Relaxed point defects in Cd2SiP4O14 (C2/c)

Each is one defect in a periodic cell, named by the atoms that it adds and removes. Nearby atoms may have rearranged, and its site needn't be the most stable one. Unless it was free, the lattice is the bulk crystal's, which may come from another functional.

Bi in place of one Cd atom (BiCd11O84P24Si6, charge +2, atomic moments summing to 0.9 μB), loosely relaxed in r2SCAN:
126
Lattice="8.6604 -7.7571 -0.0066 8.6604 7.7571 -0.0066 -2.8938 0 12.2062" pbc="T T T"
O 10.146 -3.627 0.137
O 1.49 -1.1 0.161
O 10.163 1.465 0.162
O 5 -2.583 0.605
O 13.737 -0.027 0.595
O 5.064 2.485 0.589
P 6.136 -1.705 1.031
P 14.825 0.915 1.036
P 6.156 3.457 1.056
O 1.869 1.914 1.278
O 10.608 -0.72 1.389
O 10.609 4.456 1.369
P 10.29 -4.375 1.524
O 5.755 -0.338 1.548
P 10.288 5.885 1.548
Cd 12.533 -1.748 1.589
P 10.327 0.726 1.566
Bi 3.842 0.822 1.601
O 14.43 2.243 1.565
Cd 12.52 3.345 1.603
O 5.707 4.757 1.591
O 8.869 -4.213 2.119
O 7.016 -2.38 2.098
O 15.743 0.213 2.076
O 8.877 0.891 2.132
O 7.051 2.736 2.084
O 8.859 6.065 2.118
O 11.35 -3.69 2.351
O 2.642 -1.062 2.379
O 11.316 1.524 2.393
Si 7.925 7.014 3.046
Si 7.916 -3.303 3.057
Si 7.961 1.835 3.057
O 4.563 -3.631 3.69
O 13.198 -1.055 3.696
O 4.607 1.592 3.699
O 7.001 -4.262 3.967
O 8.788 -2.355 4.001
O 0.176 0.159 4.01
O 7.019 0.908 3.991
O 8.82 2.795 3.997
O 6.98 6.075 3.951
O 1.537 2.168 4.417
P 5.548 -4.432 4.523
O 10.109 -0.33 4.507
Cd 12.008 0.807 4.494
Cd 3.331 3.449 4.537
O 10.123 4.822 4.492
P 5.537 5.917 4.527
Cd 3.358 -1.843 4.551
P 5.577 0.754 4.55
O 5.235 -0.681 4.658
O 13.919 1.882 4.689
O 5.253 4.469 4.714
P 9.706 -1.653 5.04
P 1.102 0.879 5.021
P 9.731 3.497 5.039
O 10.796 -2.596 5.48
O 2.188 -0.052 5.489
O 10.825 2.569 5.489
O 5.704 -3.695 5.929
O 14.367 -1.103 5.923
O 5.694 1.476 5.95
O 0.093 1.131 6.232
O 8.7 -1.469 6.266
O 8.71 3.689 6.254
O 3.611 -2.568 6.728
O 12.267 0.036 6.7
O 3.589 2.625 6.707
P 13.357 -0.899 7.15
P 4.707 -3.506 7.167
P 4.667 1.687 7.177
O 9.186 -4.47 7.492
O 0.489 -1.891 7.492
O 9.16 0.717 7.479
P 8.89 -5.914 7.646
O 4.306 -4.828 7.705
Cd 11.062 -3.346 7.698
O 12.954 -2.22 7.694
Cd 2.4 -0.835 7.708
P 8.867 -0.725 7.672
O 4.265 0.365 7.711
Cd 11.072 1.784 7.7
P 8.867 4.42 7.665
O 7.44 -6.085 8.198
O 5.635 -2.796 8.184
O 7.418 -0.884 8.232
O 14.284 -0.199 8.179
O 5.587 2.393 8.201
O 7.423 4.249 8.234
O 9.863 -1.518 8.495
O 1.207 1.026 8.48
O 9.864 3.627 8.486
Si 6.491 -7 9.128
Si 6.499 -1.848 9.141
Si 6.485 3.316 9.155
O 3.107 -1.575 9.797
O 11.787 1.058 9.793
O 3.121 3.645 9.787
O 5.566 -6.062 10.055
O 7.408 -2.787 10.069
O 5.545 -0.928 10.068
O -1.283 -0.159 10.122
O 7.35 2.374 10.115
O 5.558 4.261 10.085
Cd 1.948 1.815 10.473
P 4.119 -5.908 10.628
Cd 1.909 -3.437 10.577
O 0.066 -2.182 10.605
P 4.095 -0.778 10.618
Cd 10.589 -0.779 10.585
O 8.697 0.361 10.603
P 4.108 4.429 10.629
O 8.706 -4.82 10.662
O 3.83 -4.466 10.828
O 12.48 -1.894 10.841
O 3.777 0.656 10.84
P 8.303 -3.467 11.131
P -0.4 -0.892 11.143
P 8.278 1.676 11.144
O 9.392 -2.54 11.59
O 9.352 2.632 11.597
O 0.682 0.073 11.651
O 4.258 -1.524 12.033
O 12.95 1.098 12.021
O 4.242 3.647 12.029

Bi in place of one Cd atom (BiCd11O84P24Si6, charge +2, atomic moments summing to 0.9 μB), loosely relaxed in HSE06:
126
Lattice="8.6604 -7.7571 -0.0066 8.6604 7.7571 -0.0066 -2.8938 0 12.2062" pbc="T T T"
O 10.156 -3.665 0.153
O 1.48 -1.085 0.163
O 10.156 1.451 0.167
O 5.018 -2.611 0.604
O 13.767 -0.033 0.588
O 5.068 2.431 0.602
P 6.13 -1.719 1.025
P 14.845 0.916 1.021
P 6.152 3.432 1.055
O 1.898 1.911 1.346
O 10.606 -0.715 1.406
O 10.656 4.518 1.411
O 14.438 2.239 1.541
P 10.307 -4.355 1.553
Cd 12.547 -1.717 1.59
O 5.714 -0.354 1.558
P 10.323 0.727 1.571
Bi 3.852 0.816 1.576
Cd 12.523 3.328 1.609
O 5.669 4.715 1.571
P 10.304 5.935 1.554
O 8.889 -4.201 2.143
O 7.031 -2.355 2.094
O 15.771 0.226 2.057
O 8.88 0.901 2.14
O 7.056 2.73 2.075
O 8.899 6.11 2.151
O 11.365 -3.671 2.359
O 2.668 -0.983 2.359
O 11.31 1.524 2.39
Si 7.915 -3.286 3.065
Si 7.963 1.842 3.06
Si 7.93 7.045 3.058
O 4.6 1.562 3.622
O 4.56 -3.634 3.696
O 13.205 -1.039 3.693
O 6.993 -4.254 3.947
O 6.977 6.092 3.929
O 8.759 -2.33 4.017
O 0.152 0.191 4.034
O 7.009 0.908 3.972
O 8.787 2.812 4.008
O 1.557 2.166 4.427
P 5.549 -4.435 4.516
P 14.2 -1.832 4.506
O 10.113 -0.33 4.525
P 5.569 0.734 4.507
Cd 12.01 0.811 4.504
O 10.118 4.814 4.502
Cd 3.353 -1.864 4.576
O 5.225 -0.692 4.604
Cd 3.316 3.486 4.556
O 13.926 1.883 4.668
O 5.251 4.481 4.675
P 1.107 0.89 5.031
P 9.713 3.499 5.05
P 9.684 -1.638 5.057
O 10.751 -2.599 5.495
O 2.172 -0.061 5.489
O 10.794 2.561 5.49
O 5.714 -3.71 5.921
O 14.37 -1.114 5.91
O 5.64 1.478 5.884
O 0.111 1.156 6.24
O 8.683 -1.443 6.277
O 8.7 3.698 6.262
O 3.651 -2.559 6.735
O 12.301 0.046 6.705
O 3.592 2.651 6.701
P 13.378 -0.901 7.142
P 4.656 1.695 7.145
P 4.726 -3.519 7.162
O 9.206 -4.477 7.533
O 0.481 -1.898 7.509
O 9.147 0.716 7.511
O 4.305 -4.833 7.684
Cd 11.06 -3.314 7.701
O 12.964 -2.213 7.686
Cd 2.4 -0.853 7.709
P 8.853 -0.72 7.689
O 4.249 0.381 7.68
P 0.239 1.842 7.662
Cd 11.07 1.774 7.698
P 8.862 4.417 7.672
O 5.615 2.382 8.143
O 7.452 -6.087 8.2
O 5.663 -2.832 8.182
O 14.324 -0.219 8.168
O 7.412 -0.901 8.255
O 7.429 4.235 8.255
O 9.847 -1.518 8.5
O 1.204 1.009 8.479
O 9.865 3.626 8.481
Si 6.498 -7 9.118
Si 6.479 3.287 9.142
Si 6.499 -1.877 9.151
O 3.107 -1.589 9.805
O 11.79 1.041 9.79
O 3.108 3.647 9.775
O 5.56 -6.069 10.034
O 7.39 -2.817 10.096
O 5.539 -0.965 10.078
O -1.274 -0.13 10.141
O 7.323 2.345 10.118
O 5.539 4.214 10.078
Cd 1.965 1.815 10.429
P 4.119 -5.919 10.612
Cd 1.897 -3.454 10.565
O 0.09 -2.14 10.631
P 4.092 -0.786 10.611
Cd 10.593 -0.788 10.578
O 8.713 0.37 10.625
P 4.099 4.407 10.623
O 8.732 -4.818 10.685
O 3.817 -4.484 10.807
O 3.78 0.647 10.806
O 12.483 -1.921 10.85
P 8.307 -3.477 11.145
P 8.264 1.674 11.15
P -0.408 -0.87 11.159
O 9.37 -2.53 11.604
O 9.312 2.654 11.6
O 0.673 0.096 11.686
O 4.242 -1.494 12.045
O 12.958 1.099 12.005
O 4.209 3.609 12.015

Bi in place of one Cd atom (BiCd11O84P24Si6, charge +1), loosely relaxed in HSE06:
126
Lattice="8.6604 -7.7571 -0.0066 8.6604 7.7571 -0.0066 -2.8938 0 12.2062" pbc="T T T"
O 10.13 -3.609 0.129
O 1.491 -1.108 0.175
O 10.167 1.463 0.178
O 5.036 -2.628 0.598
O 13.746 -0.046 0.596
O 5.103 2.499 0.568
P 6.136 -1.71 1.023
P 14.827 0.9 1.029
P 6.175 3.47 1.038
O 10.444 -5.832 1.252
O 10.616 -0.699 1.424
O 10.616 4.463 1.381
P 10.257 -4.374 1.508
O 5.718 -0.365 1.525
Cd 12.526 -1.768 1.593
P 10.327 0.742 1.584
Bi 3.809 0.856 1.602
O 14.422 2.22 1.558
Cd 12.527 3.353 1.61
O 5.713 4.761 1.57
P 10.293 5.887 1.561
O 8.853 -4.165 2.119
O 7.017 -2.349 2.11
O 15.76 0.21 2.057
O 8.881 0.913 2.147
O 7.065 2.753 2.074
O 8.865 6.065 2.133
O 11.342 -3.719 2.326
O 2.636 -1.062 2.385
O 11.31 1.542 2.403
Si 7.928 7.019 3.043
Si 7.907 -3.274 3.066
Si 7.958 1.859 3.062
O 4.56 -3.631 3.699
O 13.206 -1.033 3.681
O 4.625 1.61 3.738
O 6.974 6.088 3.94
O 6.991 -4.245 3.96
O 8.768 -2.339 4.027
O 0.152 0.166 4.024
O 7.024 0.933 3.998
O 8.805 2.825 4.001
O 1.525 2.16 4.44
P 5.549 -4.427 4.522
Cd 3.369 -1.819 4.539
P 14.193 -1.829 4.503
O 10.131 -0.348 4.528
Cd 12.014 0.813 4.495
Cd 3.321 3.442 4.527
O 10.144 4.814 4.512
P 5.585 0.773 4.567
O 5.242 -0.66 4.659
O 13.926 1.891 4.68
O 5.234 4.49 4.678
P 1.089 0.875 5.032
P 9.728 3.5 5.047
P 9.702 -1.656 5.059
O 10.768 -2.622 5.491
O 2.162 -0.063 5.496
O 10.8 2.553 5.492
O 5.707 -3.697 5.924
O 14.359 -1.104 5.906
O 5.721 1.458 5.981
O 0.093 1.126 6.25
O 8.702 -1.456 6.279
O 8.714 3.701 6.26
O 3.64 -2.549 6.717
O 12.289 0.049 6.697
O 3.63 2.645 6.705
P 13.366 -0.897 7.137
P 4.714 -3.501 7.157
P 4.685 1.692 7.181
O 9.203 -4.491 7.519
O 0.489 -1.898 7.511
O 9.166 0.705 7.511
O 4.296 -4.813 7.686
Cd 11.073 -3.351 7.706
O 12.954 -2.209 7.677
Cd 2.408 -0.843 7.709
P 8.865 -0.73 7.686
O 4.25 0.385 7.711
P 0.233 1.829 7.667
Cd 11.075 1.777 7.701
P 8.871 4.417 7.67
O 7.451 -6.1 8.22
O 5.649 -2.808 8.175
O 7.415 -0.892 8.237
O 14.309 -0.212 8.159
O 5.602 2.384 8.216
O 7.434 4.232 8.24
O 9.846 -1.536 8.504
O 1.206 1.012 8.489
O 9.87 3.628 8.483
Si 6.492 -7.02 9.131
Si 6.5 -1.862 9.138
Si 6.491 3.313 9.163
O 3.115 -1.587 9.801
O 11.782 1.03 9.788
O 3.13 3.644 9.801
O 5.552 -6.087 10.043
O 7.404 -2.799 10.065
O 5.548 -0.953 10.071
O -1.305 -0.182 10.133
O 7.34 2.384 10.144
O 5.559 4.27 10.069
Cd 1.948 1.811 10.481
P 4.109 -5.931 10.614
Cd 1.902 -3.436 10.579
O 0.054 -2.193 10.626
P 4.099 -0.788 10.616
Cd 10.576 -0.793 10.585
O 8.7 0.379 10.621
P 4.118 4.433 10.628
O 8.713 -4.806 10.681
O 3.811 -4.495 10.799
O 12.48 -1.894 10.825
O 3.781 0.643 10.812
P 8.292 -3.464 11.139
P -0.409 -0.902 11.154
P 8.274 1.684 11.162
O 9.364 -2.523 11.597
O 0.665 0.063 11.64
O 9.342 2.641 11.61
O 4.256 -1.515 12.031
O 12.934 1.092 12.008
O 4.274 3.674 12.027

Bi in place of one Cd atom (BiCd11O84P24Si6, atomic moments summing to 0.8 μB), relaxed in HSE06:
126
Lattice="8.6604 -7.7571 -0.0066 8.6604 7.7571 -0.0066 -2.8938 0 12.2062" pbc="T T T"
O 10.129 -3.595 0.104
O 1.455 -1.254 0.185
O 10.182 1.409 0.168
O 5.233 2.819 0.391
O 5.028 -2.644 0.613
O 13.753 -0.061 0.601
P 6.077 -1.665 1.044
P 14.816 0.899 1.05
P 6.299 3.658 0.986
O 10.35 4.196 1.224
O 10.295 -5.826 1.255
P 10.204 -4.364 1.488
O 10.629 -0.719 1.461
O 5.646 -0.317 1.487
P 10.205 5.638 1.528
Cd 12.552 -1.82 1.595
P 10.332 0.723 1.591
O 14.372 2.205 1.581
Cd 12.453 3.398 1.615
O 5.875 4.932 1.617
Bi 3.686 0.898 1.67
O 7.139 2.842 2.011
O 8.799 -4.064 2.062
O 15.77 0.218 2.073
O 8.882 0.91 2.139
O 8.799 5.972 2.123
O 6.95 -2.267 2.167
O 11.296 -3.727 2.317
O 2.638 -1.537 2.367
O 11.313 1.532 2.403
Si 7.959 1.905 3.011
Si 7.932 6.984 3.032
Si 7.866 -3.226 3.059
O 4.536 -3.67 3.706
O 13.2 -1.031 3.687
O 4.605 1.676 3.781
O 6.981 -4.243 3.934
O 7.004 0.995 3.942
O 8.744 -2.336 4.046
O 0.187 0.112 4.017
O 8.83 2.815 3.992
O 6.971 6.106 3.978
P 5.549 -4.443 4.515
Cd 3.379 -1.776 4.48
P 14.187 -1.824 4.512
O 10.146 -0.372 4.547
Cd 12.026 0.804 4.482
O 1.472 2.165 4.463
Cd 3.293 3.434 4.535
P 5.583 0.821 4.552
O 10.157 4.801 4.558
O 5.266 -0.618 4.655
O 13.951 1.873 4.7
O 5.217 4.498 4.688
P 1.086 0.856 5.038
P 9.749 3.473 5.048
P 9.691 -1.671 5.076
O 10.735 -2.654 5.521
O 2.187 -0.05 5.502
O 10.819 2.516 5.481
O 5.721 -3.697 5.911
O 14.344 -1.095 5.916
O 5.765 1.477 5.985
O 8.686 -1.45 6.289
O 0.097 1.068 6.276
O 8.742 3.641 6.273
O 3.652 -2.533 6.683
O 12.274 0.049 6.705
O 3.653 2.637 6.722
P 4.722 -3.483 7.134
P 13.345 -0.905 7.14
P 4.724 1.692 7.182
O 9.191 -4.538 7.528
O 0.539 -1.921 7.471
O 9.184 0.702 7.52
O 12.923 -2.226 7.646
O 4.306 -4.789 7.681
Cd 2.442 -0.83 7.711
P 8.865 -0.728 7.695
O 4.302 0.378 7.708
P 0.249 1.777 7.697
Cd 11.097 1.78 7.702
P 8.915 4.399 7.658
Cd 11.064 -3.402 7.756
O 5.653 -2.778 8.149
O 14.277 -0.226 8.173
O 5.631 2.39 8.225
O 7.48 4.225 8.222
O 7.472 -6.172 8.261
O 7.414 -0.868 8.252
O 9.837 -1.549 8.508
O 1.24 0.996 8.529
O 9.91 3.623 8.489
Si 6.5 -1.856 9.137
Si 6.484 -7.072 9.164
Si 6.518 3.341 9.153
O 3.128 -1.597 9.804
O 11.774 1.065 9.803
O 3.203 3.672 9.849
O 7.417 -2.809 10.03
O 5.616 4.381 9.981
O 5.552 -6.102 10.053
O 5.555 -0.983 10.107
O -1.374 -0.272 10.17
O 7.326 2.418 10.177
P 4.115 -5.918 10.631
Cd 1.915 -3.432 10.6
O 0.048 -2.241 10.614
P 4.101 -0.799 10.636
Cd 10.573 -0.774 10.588
O 8.704 0.404 10.57
Cd 1.952 1.805 10.623
P 4.194 4.536 10.593
O 8.725 -4.79 10.665
O 12.515 -1.785 10.686
O 3.841 -4.475 10.806
O 3.805 0.639 10.799
P 8.297 -3.454 11.126
P -0.442 -0.972 11.188
P 8.276 1.689 11.16
O 9.347 -2.486 11.583
O 9.352 2.627 11.62
O 0.593 0.017 11.67
O 12.924 1.114 12.03
O 4.477 3.936 12.041
O 4.227 -1.514 12.056

Fe in place of one Cd atom (Cd11FeO84P24Si6, charge +2, atomic moments summing to 4 μB), loosely relaxed in r2SCAN:
126
Lattice="8.6604 -7.7571 -0.0066 8.6604 7.7571 -0.0066 -2.8938 0 12.2062" pbc="T T T"
O 1.454 -1.075 0.148
O 10.146 1.468 0.15
O 10.221 -3.78 0.199
O 5.081 -2.679 0.601
O 13.734 -0.038 0.57
O 4.998 2.338 0.733
P 14.825 0.899 1.016
P 6.097 -1.678 1.052
P 6.069 3.37 1.084
O 10.601 -0.71 1.379
O 14.422 2.223 1.549
O 10.743 4.612 1.474
P 10.413 -4.405 1.641
P 1.722 -1.717 1.582
Cd 12.531 -1.729 1.591
O 5.532 -0.386 1.587
P 10.316 0.733 1.559
Fe 3.897 0.795 1.585
O 2.215 1.919 1.56
Cd 12.523 3.342 1.577
O 5.622 4.688 1.573
O 15.743 0.188 2.041
O 7.086 -2.3 2.083
O 8.871 0.897 2.13
O 7.061 2.764 2.101
O 8.934 -4.283 2.156
O 8.968 6.158 2.202
O 2.729 -0.808 2.302
O 11.31 1.531 2.384
O 11.327 -3.525 2.456
Si 7.956 -3.298 3.018
Si 7.924 1.81 3.056
Si 7.949 7.065 3.061
O 4.488 1.399 3.456
O 4.534 -3.626 3.682
O 13.231 -1.033 3.715
O 6.986 -4.228 3.912
O 6.934 0.835 3.883
O 7.013 6.096 3.947
O 8.818 -2.373 4.007
O 0.115 0.292 4.016
O 8.758 2.716 4.075
P 5.473 0.672 4.393
P 5.548 -4.405 4.496
Cd 3.288 -1.826 4.473
O 10.123 -0.331 4.527
Cd 12.022 0.81 4.499
O 1.526 2.25 4.51
Cd 3.384 3.425 4.49
O 10.077 4.777 4.513
P 5.574 5.929 4.531
O 5.192 -0.756 4.647
O 13.927 1.905 4.674
O 5.287 4.481 4.71
P 9.726 -1.666 5.046
P 1.084 0.938 5.039
P 9.688 3.457 5.072
O 10.83 -2.585 5.497
O 2.14 -0.047 5.469
O 10.802 2.546 5.519
O 5.553 1.516 5.735
O 5.713 -3.673 5.908
O 14.415 -1.105 5.939
O 8.713 -1.481 6.276
O 0.082 1.151 6.263
O 8.684 3.665 6.304
O 3.605 -2.554 6.702
O 12.332 0.048 6.734
O 3.546 2.627 6.687
P 4.706 -3.483 7.14
P 4.661 1.689 7.061
P 13.414 -0.903 7.172
O 9.181 -4.443 7.505
O 0.499 -1.896 7.497
O 9.159 0.694 7.507
O 4.302 0.362 7.619
P 8.884 -5.89 7.667
O 4.302 -4.814 7.663
Cd 11.082 -3.36 7.686
O 12.985 -2.229 7.693
Cd 2.407 -0.8 7.697
P 8.879 -0.754 7.69
Cd 11.074 1.781 7.711
P 8.868 4.42 7.701
O 5.668 2.396 8.008
O 7.424 -6.046 8.193
O 5.625 -2.79 8.179
O 14.356 -0.251 8.225
O 7.449 -0.939 8.28
O 7.442 4.265 8.318
O 9.901 -1.533 8.495
O 1.202 1.051 8.497
O 9.886 3.635 8.505
Si 6.519 -6.976 9.148
Si 6.466 3.247 9.112
Si 6.484 -1.874 9.177
O 3.095 -1.525 9.802
O 11.771 1.03 9.781
O 3.039 3.606 9.76
O 5.538 -6.048 10.023
O 7.311 2.248 10.041
O 5.535 -0.925 10.079
O 5.492 4.1 10.078
O 7.318 -2.816 10.172
O -1.196 -0.009 10.185
P 4.098 -5.915 10.605
O 8.693 -4.831 10.578
Cd 1.898 -3.385 10.593
O 0.156 -2.022 10.632
Cd 10.609 -0.837 10.594
P 4.084 -0.717 10.611
O 8.726 0.329 10.645
Cd 1.895 1.774 10.578
P 4.05 4.33 10.627
O 3.809 0.737 10.741
O 3.792 -4.478 10.8
O 12.486 -1.978 10.841
P 8.257 1.653 11.122
P 8.296 -3.52 11.15
P -0.357 -0.775 11.226
O 9.294 2.661 11.544
O 9.381 -2.58 11.589
O 0.659 0.174 11.863
O 12.943 1.091 11.997
O 4.112 3.526 12.009
O 4.208 -1.379 12.064

Fe in place of one Cd atom (Cd11FeO84P24Si6, charge +4, atomic moments summing to 2.2 μB), loosely relaxed in r2SCAN:
126
Lattice="8.6604 -7.7571 -0.0066 8.6604 7.7571 -0.0066 -2.8938 0 12.2062" pbc="T T T"
O 1.449 -1.072 0.139
O 10.151 1.473 0.145
O 10.235 -3.81 0.193
O 5.093 -2.675 0.597
O 13.723 -0.027 0.567
O 4.993 2.339 0.72
P 14.827 0.899 1.013
P 6.1 -1.668 1.058
P 6.065 3.366 1.082
O 10.611 -0.705 1.366
O 10.737 4.606 1.45
P 10.416 -4.42 1.642
P 1.721 -1.72 1.571
Cd 12.528 -1.742 1.595
O 5.522 -0.382 1.606
P 10.319 0.737 1.557
Fe 3.887 0.781 1.589
O 2.208 1.899 1.579
O 14.412 2.222 1.55
Cd 12.519 3.359 1.57
O 5.62 4.686 1.574
O 15.743 0.188 2.033
O 7.09 -2.291 2.085
O 8.882 0.897 2.135
O 7.071 2.764 2.084
O 8.936 -4.284 2.152
O 8.973 6.149 2.202
O 2.734 -0.827 2.299
O 11.33 -3.53 2.45
O 11.326 1.529 2.375
Si 7.96 -3.296 3.013
Si 7.92 1.808 3.049
Si 7.954 7.064 3.052
O 4.474 1.395 3.446
O 4.522 -3.637 3.682
O 13.22 -1.035 3.716
O 6.985 -4.227 3.907
O 6.932 0.835 3.88
O 7.01 6.101 3.94
O 8.83 -2.383 4.009
O 0.111 0.297 4.015
O 8.75 2.718 4.073
P 5.471 0.677 4.379
P 5.554 -4.4 4.493
Cd 3.292 -1.822 4.462
O 10.127 -0.332 4.518
Cd 12.021 0.811 4.497
O 1.529 2.249 4.506
Cd 3.383 3.421 4.479
O 10.086 4.771 4.502
P 5.577 5.938 4.527
O 5.192 -0.754 4.643
O 13.927 1.905 4.668
O 5.28 4.487 4.703
P 9.728 -1.668 5.043
P 1.08 0.932 5.036
P 9.681 3.452 5.067
O 10.849 -2.571 5.494
O 2.147 -0.043 5.462
O 10.8 2.544 5.514
O 5.536 1.523 5.718
O 5.708 -3.673 5.905
O 14.414 -1.102 5.936
O 8.718 -1.482 6.273
O 0.089 1.155 6.264
O 8.685 3.673 6.3
O 3.595 -2.556 6.7
O 12.328 0.049 6.736
O 3.545 2.639 6.689
P 4.703 -3.479 7.137
P 4.662 1.695 7.053
P 13.423 -0.891 7.172
O 9.19 -4.434 7.496
O 0.506 -1.893 7.497
O 9.151 0.699 7.505
O 4.295 0.369 7.615
P 8.888 -5.884 7.665
O 4.295 -4.814 7.662
Cd 11.082 -3.343 7.678
O 12.987 -2.219 7.701
Cd 2.407 -0.795 7.7
P 8.875 -0.754 7.686
Cd 11.064 1.784 7.707
P 8.864 4.421 7.699
O 5.679 2.392 7.994
O 7.432 -6.032 8.193
O 5.617 -2.792 8.178
O 14.366 -0.244 8.219
O 7.452 -0.948 8.28
O 7.439 4.278 8.313
O 9.913 -1.516 8.49
O 1.219 1.071 8.495
O 9.887 3.641 8.505
Si 6.528 -6.969 9.147
Si 6.463 3.255 9.102
Si 6.481 -1.878 9.177
O 3.085 -1.505 9.809
O 11.76 1.041 9.779
O 3.016 3.626 9.754
O 5.537 -6.046 10.018
O 7.316 2.267 10.04
O 5.535 -0.929 10.081
O 5.478 4.102 10.063
O 7.31 -2.825 10.175
O -1.177 0.002 10.179
O 8.715 -4.816 10.546
P 4.1 -5.91 10.597
Cd 1.898 -3.365 10.594
O 0.159 -2.017 10.63
Cd 10.605 -0.824 10.59
P 4.089 -0.708 10.612
O 8.714 0.33 10.627
Cd 1.901 1.772 10.594
P 4.043 4.334 10.619
O 3.824 0.756 10.711
O 3.788 -4.471 10.787
O 12.476 -1.969 10.833
P 8.295 -3.519 11.148
P 8.25 1.661 11.115
P -0.356 -0.769 11.229
O 9.319 2.636 11.538
O 9.385 -2.579 11.579
O 0.667 0.178 11.867
O 12.936 1.103 11.993
O 4.097 3.536 11.997
O 4.204 -1.346 12.072

Fe in place of one Cd atom (Cd11FeO84P24Si6, charge -2, atomic moments summing to 2.5 μB), loosely relaxed in r2SCAN:
126
Lattice="8.6604 -7.7571 -0.0066 8.6604 7.7571 -0.0066 -2.8938 0 12.2062" pbc="T T T"
O 1.38 -1.207 0.125
O 10.138 1.5 0.111
O 10.182 -3.689 0.152
O 5.105 -2.696 0.58
O 13.731 -0.006 0.578
O 5.02 2.717 0.808
P 6.115 -1.678 1.036
P 14.818 0.917 1.055
P 6.168 3.616 1.128
O 10.567 -0.686 1.329
Fe 3.93 0.845 1.381
O 2.121 1.941 1.426
O 10.572 4.445 1.417
O 5.619 -0.377 1.545
P 10.296 0.759 1.522
P 10.378 -4.401 1.574
Cd 12.527 -1.732 1.608
O 14.424 2.242 1.589
Cd 12.507 3.387 1.587
O 5.864 4.995 1.594
P 10.295 5.899 1.561
O 8.89 -4.283 2.095
O 7.082 -2.326 2.084
O 15.715 0.2 2.104
O 8.843 0.949 2.076
O 7.133 2.94 2.148
O 8.858 6.069 2.168
O 2.644 -1.024 2.309
O 11.275 -3.518 2.42
O 11.289 1.541 2.355
Si 7.957 -3.315 3.002
Si 7.954 1.897 3.036
Si 7.939 7.03 3.07
O 4.557 1.571 3.628
O 4.579 -3.611 3.693
O 13.251 -1.02 3.728
O 7.018 -4.245 3.93
O 6.997 0.942 3.908
O 8.841 -2.402 3.975
O 0.163 0.236 4.003
O 8.877 2.752 4.022
O 7.029 6.115 4.035
Cd 3.367 -1.724 4.395
Cd 3.379 3.381 4.447
P 5.574 -4.404 4.513
O 10.133 -0.366 4.491
P 5.534 0.78 4.452
Cd 12.019 0.831 4.484
O 10.144 4.833 4.505
O 1.45 2.267 4.552
P 5.568 5.932 4.563
O 5.276 -0.667 4.665
O 13.958 1.91 4.707
O 5.291 4.485 4.731
P 9.742 -1.694 5.024
P 9.763 3.508 5.048
P 1.08 0.923 5.053
O 10.821 -2.629 5.496
O 2.177 -0.018 5.472
O 10.856 2.59 5.523
O 5.754 -3.659 5.919
O 5.713 1.514 5.873
O 14.38 -1.103 5.975
O 8.696 -1.505 6.23
O 8.708 3.702 6.239
O 0.07 1.062 6.289
O 3.633 -2.535 6.663
O 12.249 0.007 6.709
O 3.604 2.596 6.687
P 4.708 -3.477 7.127
P 4.708 1.664 7.108
P 13.333 -0.924 7.175
O 9.147 0.684 7.44
O 9.136 -4.503 7.487
O 0.48 -1.878 7.487
P 8.868 -0.759 7.635
O 4.34 0.326 7.629
O 4.319 -4.806 7.658
Cd 11.058 -3.442 7.725
O 12.947 -2.255 7.702
Cd 2.42 -0.804 7.7
P 0.227 1.806 7.701
Cd 11.075 1.772 7.735
P 8.856 4.434 7.654
O 5.629 2.364 8.146
O 7.431 -6.139 8.238
O 5.614 -2.779 8.183
O 7.417 -0.915 8.205
O 14.229 -0.207 8.223
O 7.394 4.262 8.191
O 9.851 -1.559 8.463
O 1.219 1.034 8.537
O 9.838 3.628 8.476
Si 6.492 -1.847 9.142
Si 6.486 3.301 9.121
Si 6.498 -7.064 9.169
O 3.127 -1.533 9.8
O 11.828 1.039 9.825
O 3.09 3.581 9.831
O 7.394 2.363 10.049
O 5.608 -6.096 10.107
O 7.366 -2.775 10.11
O 5.566 -0.911 10.072
O -1.294 -0.281 10.096
O 5.54 4.192 10.07
O 8.684 -4.802 10.572
Cd 1.917 -3.403 10.568
Cd 10.592 -0.813 10.562
P 4.112 -0.726 10.622
O 8.671 0.326 10.593
P 4.088 4.383 10.634
O 8.559 5.361 10.595
P 4.152 -5.916 10.657
O 3.875 -4.471 10.831
O 12.497 -1.92 10.787
O 3.853 0.725 10.78
Cd 1.847 1.7 10.826
P 8.298 -3.485 11.134
P -0.443 -1.056 11.148
P 8.289 1.662 11.11
O 9.383 -2.546 11.584
O 0.68 -0.2 11.636
O 9.381 2.586 11.57
O 4.262 -1.444 12.041
O 12.975 1.107 12.064
O 4.251 3.679 12.057
